Orthorhombic Sr2TiNbB8 from first principles

This crystal was built from CaNbB4 (P6/mmm; itself a constructed crystal) by replacing Ca by Sr, then replacing 50% of the Nb by Ti in an ordered pattern.

How was it computed?
Structure relaxed by r2SCAN in the program VASP. Also run on that structure: RPA@r2SCAN (VASP). Relaxed separately: PBEsol (Quantum ESPRESSO).

Computing times, on virtual CPUs of a shared Intel Xeon server
Method | k-points | One run
r2SCAN (VASP) | 10×10×10 | not given
r2SCAN (GPAW) | 10×10×10 | 23 min on 8 CPUs
PBEsol (Quantum ESPRESSO) | 10×10×10 | not given
TM (VASP) | 10×10×10 | not given
RPA@r2SCAN (VASP) | n/a | not given
One run is the wall time to compute the 12-atom cell from scratch, at fixed geometry with those k-points, plus any analysis of its bands, orbitals and charges, which differs between methods. The RPA's time for a cell covers about twenty starts of its program, on the primitive cell and several k-meshes, which count as one run.

The RPA's numerical error is about 5 meV per atom in a crystal with a clear gap and 15 in one without, or at times three times that, so it doesn't resolve smaller differences. The density of states is a broadened average over interpolated bands, and can be 20% or more from the value at the Fermi level itself.

Where are the atoms?
The crystal is orthorhombic (Immm). Its primitive cell in fractional coordinates:
a, b, c = 3.137, 5.428, 8.415 Å; α, β, γ = 108.82°, 100.74°, 90°
B 0.8538 0.186 0.7076
B 0.3523 0.6873 0.7046
B 0.1477 0.8127 0.2954
B 0.6462 0.314 0.2924
B 0.3523 0.0173 0.7046
B 0.8538 0.5216 0.7076
B 0.6462 0.9784 0.2924
B 0.1477 0.4827 0.2954
Sr 0.0009 0.0009 0.0017
Sr 0.4991 0.4991 0.9983
Ti 0.75 0.75 0.5
Nb 0.25 0.25 0.5

What does the calculation predict?
Formation energy (eV/atom): r2SCAN gives −0.460, PBEsol gives −0.473, RPA@r2SCAN gives −0.434
Volume per atom (Å³): r2SCAN gives 11.08, PBEsol gives 10.83
Density of states within 0.4 eV of E_F (states/eV per atom): r2SCAN gives 0.30, PBEsol gives 0.31

It has no band gap in r2SCAN.

What is known of its stability?
At 0 K, the machine-learned potential PET-OMat-S finds no imaginary vibration in a supercell of 48 atoms. In RPA@r2SCAN (VASP), at the r2SCAN geometry, this crystal's energy of mixing from SrNbB4 and SrTiB4 in the P6/mmm structure is −1.6 meV/atom.